Relaxed structures: P21/m Pt6Si5(001) on Fm-3m Pd(111)

2 cells of Pt6Si5(001) on 7 of Pd(111), with [1-10] along [2-31]; the film is strained by +3.6% and +2.3% in the plane and −1.9% along its normal. The learned potential PET-MAD placed the film on the substrate, for up to three pairs of terminations. DFT then relaxed up to 6 Å on each side of the interface, with the rest of the substrate held and the rest of the film rigid, and the same atoms of each slab alone.

The interface (42 Pd, 24 Pt and 20 Si atoms), relaxed in r2SCAN+rVV10:
86
Lattice="-1.3779 7.1597 0 -5.5115 -4.7731 0 0 0 40.32" pbc="T T F"
Pd -5.509 -1.591 6.967
Pd -2.753 -1.591 6.967
Pd -4.131 0.795 6.967
Pd -1.375 0.795 6.967
Pd -5.509 3.182 6.967
Pd -2.753 3.182 6.967
Pd -1.375 5.568 6.967
Pd -5.511 -3.185 9.222
Pd -4.133 -0.799 9.222
Pd -1.377 -0.799 9.222
Pd -5.51 1.588 9.222
Pd -2.755 1.588 9.222
Pd -4.133 3.975 9.222
Pd -1.377 3.975 9.222
Pd -4.134 -2.387 11.449
Pd -5.511 0 11.449
Pd -2.756 0 11.449
Pd 0 0 11.449
Pd -4.134 2.387 11.449
Pd -1.378 2.387 11.449
Pd -2.756 4.773 11.449
Pd -5.515 -1.609 13.694
Pd -2.742 -1.592 13.7
Pd -4.145 0.791 13.687
Pd -1.379 0.795 13.704
Pd -5.516 3.196 13.708
Pd -2.77 3.177 13.692
Pd -1.373 5.566 13.683
Pd -4.114 -0.823 15.919
Pd -5.519 1.623 15.939
Pd -2.769 1.59 15.941
Pd -1.381 3.958 15.909
Pd -5.525 -3.191 16.024
Pd -1.337 -0.799 15.962
Pd -4.138 3.992 15.983
Pd -5.489 0.033 18.077
Pd -2.74 -0.095 18.186
Pd -4.19 2.44 18.247
Pd -2.712 4.811 18.237
Pd -1.427 2.361 18.28
Pd -4.136 -2.382 18.384
Pd -0.017 0.02 18.495
Si -5.634 -1.338 19.881
Si -2.971 1.316 19.876
Si -2.511 6.113 20.292
Si -5.101 3.624 20.394
Pt -5.391 1.14 20.646
Pt -2.571 3.57 20.697
Pt -5.516 -4.17 21.98
Pt -2.738 -1.761 21.979
Pt -5.624 -1.272 22.177
Pt -2.896 1.108 22.175
Si -5.261 1.032 23.038
Si -2.478 3.407 23.08
Si -4.532 -2.627 23.745
Si -1.779 -0.23 23.755
Pt -6.174 -0.728 24.796
Pt -3.421 1.656 24.795
Pt -6.443 2.347 24.765
Pt -3.694 4.736 24.766
Si -3.84 -0.623 25.772
Si -1.084 1.763 25.772
Si -4.524 2.961 26.582
Si -1.769 5.348 26.582
Pt -5.658 -1.269 27.412
Pt -2.902 1.117 27.412
Pt -5.485 -4.274 27.499
Pt -2.729 -1.888 27.499
Si -4.451 0.1 28.977
Si -1.695 2.487 28.977
Pt -4.322 2.715 29.075
Pt -1.566 5.102 29.075
Si -5.378 -4.404 29.864
Si -2.622 -2.018 29.864
Pt -3.936 -0.496 31.185
Pt -1.18 1.891 31.185
Si -3.579 1.879 31.461
Pt -5.149 3.69 31.488
Si -0.823 4.265 31.461
Pt -2.393 6.077 31.488
Pt -5.402 1.203 32.938
Pt -2.646 3.589 32.938
Si -5.564 -4.184 33.378
Pt -5.17 -1.855 33.359
Si -2.808 -1.798 33.378
Pt -2.415 0.532 33.359

The strained slab of P21/m Pt6Si5(001) alone (24 Pt and 20 Si atoms), relaxed in r2SCAN+rVV10:
44
Lattice="-1.3779 7.1597 0 -5.5115 -4.7731 0 0 0 26.88" pbc="T T F"
Si -5.809 -1.075 6.575
Si -3.054 1.311 6.575
Pt -5.263 1.077 7.28
Pt -2.507 3.463 7.28
Si -4.34 -2.779 7.426
Si -1.584 -0.393 7.426
Pt -5.439 -4.295 8.89
Pt -2.683 -1.909 8.89
Pt -5.662 -1.258 9.067
Pt -2.907 1.128 9.067
Si -5.268 1.067 9.762
Si -2.512 3.453 9.762
Si -4.531 -2.58 10.668
Si -1.775 -0.193 10.668
Pt -6.392 2.35 11.629
Pt -3.636 4.736 11.629
Pt -6.151 -0.744 11.663
Pt -3.395 1.643 11.663
Si -3.821 -0.627 12.632
Si -1.065 1.76 12.632
Si -4.505 2.958 13.443
Si -1.75 5.344 13.443
Pt -5.639 -1.273 14.273
Pt -2.883 1.113 14.273
Pt -5.466 -4.278 14.359
Pt -2.71 -1.891 14.359
Si -4.431 0.097 15.837
Si -1.676 2.483 15.837
Pt -4.303 2.712 15.935
Pt -1.547 5.098 15.935
Si -5.359 -4.408 16.724
Si -2.603 -2.021 16.724
Pt -3.916 -0.499 18.045
Pt -1.161 1.887 18.045
Si -6.315 -0.511 18.322
Si -3.559 1.875 18.322
Pt -5.13 3.687 18.348
Pt -2.374 6.073 18.348
Pt -5.383 1.199 19.798
Pt -2.627 3.586 19.798
Si -5.545 -4.188 20.238
Pt -5.151 -1.858 20.219
Si -2.789 -1.801 20.238
Pt -2.395 0.528 20.219

The interface (42 Pd, 24 Pt and 20 Si atoms), relaxed in r2SCAN+rVV10:
86
Lattice="-1.3779 7.1597 0 -5.5115 -4.7731 0 0 0 40.32" pbc="T T F"
Pd -5.509 -1.591 6.889
Pd -2.753 -1.591 6.889
Pd -4.131 0.795 6.889
Pd -1.375 0.795 6.889
Pd -5.509 3.182 6.889
Pd -2.753 3.182 6.889
Pd -1.375 5.568 6.889
Pd -5.511 -3.185 9.144
Pd -4.133 -0.799 9.144
Pd -1.377 -0.799 9.144
Pd -5.51 1.588 9.144
Pd -2.755 1.588 9.144
Pd -4.133 3.975 9.144
Pd -1.377 3.975 9.144
Pd -4.134 -2.387 11.371
Pd -5.511 0 11.371
Pd -2.756 0 11.371
Pd 0 0 11.371
Pd -4.134 2.387 11.371
Pd -1.378 2.387 11.371
Pd -2.756 4.773 11.371
Pd -5.496 -1.604 13.611
Pd -2.759 -1.593 13.606
Pd -4.149 0.783 13.631
Pd -1.391 0.795 13.615
Pd -5.52 3.161 13.606
Pd -2.756 3.167 13.6
Pd -1.39 5.568 13.603
Pd -4.153 3.944 15.808
Pd -1.355 3.978 15.801
Pd -5.517 -3.203 15.856
Pd -4.127 -0.802 15.913
Pd -1.401 -0.786 15.87
Pd -5.543 1.569 15.896
Pd -2.771 1.572 15.877
Pd -2.786 4.706 17.974
Pd -4.139 -2.409 18.098
Pd -4.127 2.36 18.133
Pd -1.376 2.441 18.058
Pd -5.522 0.029 18.238
Pd -0.05 0.002 18.192
Pd -2.735 -0.02 18.29
Si -1.199 3.828 20.106
Si -3.851 1.355 20.264
Pt -5.445 3.239 20.32
Pt -2.673 5.703 20.349
Pt -4.289 -0.986 20.455
Pt -1.454 1.428 20.476
Si -2.907 -2.46 21.799
Si -0.13 -0.057 21.847
Si -4.789 -0.339 22.649
Si -2.012 2.052 22.66
Pt -4.538 2.183 22.656
Pt -1.811 4.576 22.673
Pt -2.942 -2.457 24.169
Pt -5.86 -1.86 24.247
Pt -0.172 -0.064 24.188
Pt -3.106 0.514 24.243
Si -4.734 2.396 25.092
Si -1.978 4.783 25.092
Si -4.037 -1.177 25.901
Si -1.281 1.21 25.901
Pt -3.56 1.07 26.936
Pt -6.649 1.799 26.851
Pt -0.804 3.456 26.936
Pt -3.893 4.185 26.851
Si -4.783 -3.117 27.883
Si -2.027 -0.731 27.883
Si -5.467 0.466 28.693
Si -2.711 2.853 28.693
Pt -2.992 -2.382 29.556
Pt -5.888 -1.832 29.633
Pt -0.237 0.005 29.556
Pt -3.132 0.555 29.633
Pt -5.675 0.687 31.08
Pt -2.919 3.074 31.08
Si -5.422 3.194 31.146
Si -2.666 5.581 31.146
Si -5.911 -1.795 32.021
Si -3.155 0.592 32.021
Pt -4.564 -3.352 33.35
Pt -1.808 -0.965 33.35
Pt -4.721 -0.386 33.446
Si -6.311 1.451 33.37
Pt -1.965 2.001 33.446
Si -3.555 3.837 33.37

The strained slab of P21/m Pt6Si5(001) alone (24 Pt and 20 Si atoms), relaxed in r2SCAN+rVV10:
44
Lattice="-1.3779 7.1597 0 -5.5115 -4.7731 0 0 0 26.88" pbc="T T F"
Pt -5.492 3.25 6.911
Pt -2.737 5.636 6.911
Pt -4.274 -0.943 6.997
Si -3.899 1.408 6.961
Pt -1.519 1.444 6.997
Si -1.143 3.794 6.961
Si -2.926 -2.497 8.316
Si -0.171 -0.111 8.316
Si -4.812 -0.32 9.2
Si -2.056 2.067 9.2
Pt -4.561 2.173 9.263
Pt -1.806 4.56 9.263
Pt -2.957 -2.465 10.688
Pt -0.201 -0.078 10.688
Pt -5.837 -1.92 10.781
Pt -3.081 0.467 10.781
Si -4.753 2.393 11.64
Si -1.998 4.779 11.64
Si -4.056 -1.18 12.45
Si -1.3 1.206 12.45
Pt -6.668 1.795 13.399
Pt -3.912 4.182 13.399
Pt -3.579 1.066 13.484
Pt -0.823 3.453 13.484
Si -4.803 -3.121 14.431
Si -2.047 -0.734 14.431
Si -5.486 0.463 15.242
Si -2.731 2.849 15.242
Pt -3.012 -2.385 16.104
Pt -0.256 0.001 16.104
Pt -5.907 -1.835 16.181
Pt -3.151 0.551 16.181
Pt -5.694 0.684 17.628
Pt -2.938 3.07 17.628
Si -5.441 3.191 17.695
Si -2.686 5.577 17.695
Si -5.931 -1.798 18.57
Si -3.175 0.588 18.57
Pt -4.583 -3.356 19.898
Pt -1.827 -0.969 19.898
Si -6.33 1.447 19.918
Si -3.574 3.834 19.918
Pt -4.74 -0.389 19.994
Pt -1.985 1.997 19.994

The interface (42 Pd, 24 Pt and 20 Si atoms), relaxed in r2SCAN+rVV10:
86
Lattice="-1.3779 7.1597 0 -5.5115 -4.7731 0 0 0 40.32" pbc="T T F"
Pd -5.509 -1.591 6.695
Pd -2.753 -1.591 6.695
Pd -4.131 0.795 6.695
Pd -1.375 0.795 6.695
Pd -5.509 3.182 6.695
Pd -2.753 3.182 6.695
Pd -1.375 5.568 6.695
Pd -5.511 -3.185 8.95
Pd -4.133 -0.799 8.95
Pd -1.377 -0.799 8.95
Pd -5.51 1.588 8.95
Pd -2.755 1.588 8.95
Pd -4.133 3.975 8.95
Pd -1.377 3.975 8.95
Pd -4.134 -2.387 11.178
Pd -5.511 0 11.178
Pd -2.756 0 11.178
Pd 0 0 11.178
Pd -4.134 2.387 11.178
Pd -1.378 2.387 11.178
Pd -2.756 4.773 11.178
Pd -5.525 -1.59 13.409
Pd -2.762 -1.591 13.435
Pd -4.146 0.788 13.411
Pd -1.381 0.784 13.405
Pd -5.492 3.179 13.416
Pd -2.75 3.189 13.412
Pd -1.381 5.582 13.432
Pd -5.492 -3.194 15.606
Pd -2.773 1.571 15.611
Pd -4.167 -0.8 15.673
Pd -1.387 -0.808 15.703
Pd -5.506 1.59 15.694
Pd -4.112 3.984 15.695
Pd -1.389 4.005 15.685
Pd -1.388 2.321 17.769
Pd -5.496 -4.742 17.927
Pd -4.134 -2.388 17.937
Pd -2.768 -0.027 17.921
Pd -4.128 2.448 17.929
Pd -5.56 0.009 18.02
Pd -2.752 4.792 18.141
Si -1.66 1.028 19.781
Si -4.539 -1.334 19.961
Pt -4.063 0.974 20.119
Pt -1.403 3.421 20.139
Pt -4.379 4 20.343
Pt -1.677 6.339 20.411
Pt -5.539 -3.073 21.914
Si -5.348 2.316 21.936
Pt -2.822 -0.689 21.976
Si -2.614 4.702 22.049
Pt -5.726 -0.028 22.268
Pt -2.974 2.362 22.253
Si -4.434 -1.569 23.544
Si -1.66 0.833 23.529
Pt -4.717 -3.957 24.375
Pt -1.951 -1.571 24.387
Si -6.273 0.62 24.434
Si -3.518 2.999 24.427
Pt -4.482 -1.457 25.912
Pt -1.726 0.93 25.912
Pt -4.67 1.536 26.003
Pt -1.914 3.923 26.003
Si -4.891 -3.76 26.831
Si -2.136 -1.374 26.831
Si -5.572 -0.174 27.64
Si -2.817 2.213 27.64
Pt -4.051 -1.971 28.59
Pt -1.295 0.415 28.59
Pt -5.095 2.073 28.675
Pt -2.34 4.459 28.675
Si -3.541 0.234 29.617
Si -0.785 2.62 29.617
Si -4.262 3.856 30.516
Si -1.506 6.243 30.516
Pt -4.432 -1.526 31.328
Pt -1.676 0.861 31.328
Pt -4.665 1.532 31.259
Pt -1.909 3.919 31.259
Si -3.226 -0.134 32.883
Si -0.47 2.252 32.883
Pt -4.341 3.957 33.034
Pt -1.585 6.344 33.034
Si -4.804 1.708 33.645
Si -2.048 4.094 33.645

The strained slab of P21/m Pt6Si5(001) alone (24 Pt and 20 Si atoms), relaxed in r2SCAN+rVV10:
44
Lattice="-1.3779 7.1597 0 -5.5115 -4.7731 0 0 0 26.88" pbc="T T F"
Si -4.614 -1.286 6.621
Si -1.862 1.101 6.618
Pt -4.22 1.038 6.671
Pt -1.46 3.426 6.674
Pt -4.451 4.106 7.095
Pt -1.713 6.478 7.094
Pt -5.569 -2.986 8.514
Pt -2.816 -0.592 8.521
Si -5.376 2.37 8.575
Si -2.621 4.758 8.601
Pt -5.737 -0.002 8.83
Pt -2.981 2.385 8.83
Si -4.426 -1.52 10.14
Si -1.673 0.875 10.143
Pt -4.737 -3.928 10.952
Pt -1.985 -1.545 10.952
Si -6.255 0.587 11.034
Si -3.524 3.001 11.023
Pt -4.507 -1.429 12.503
Pt -1.751 0.957 12.503
Pt -4.696 1.564 12.594
Pt -1.94 3.951 12.594
Si -4.917 -3.733 13.421
Si -2.161 -1.346 13.421
Si -5.598 -0.146 14.231
Si -2.842 2.24 14.231
Pt -4.076 -1.944 15.18
Pt -1.32 0.443 15.18
Pt -5.121 2.101 15.265
Pt -2.365 4.487 15.265
Si -3.566 0.262 16.207
Si -0.81 2.648 16.207
Si -4.287 3.884 17.107
Si -1.531 6.271 17.107
Pt -4.69 1.56 17.849
Pt -1.935 3.947 17.849
Pt -4.457 -1.498 17.918
Pt -1.701 0.889 17.918
Si -3.251 -0.106 19.474
Si -0.495 2.28 19.474
Pt -4.367 3.985 19.625
Pt -1.611 6.372 19.625
Si -4.829 1.736 20.236
Si -2.074 4.122 20.236
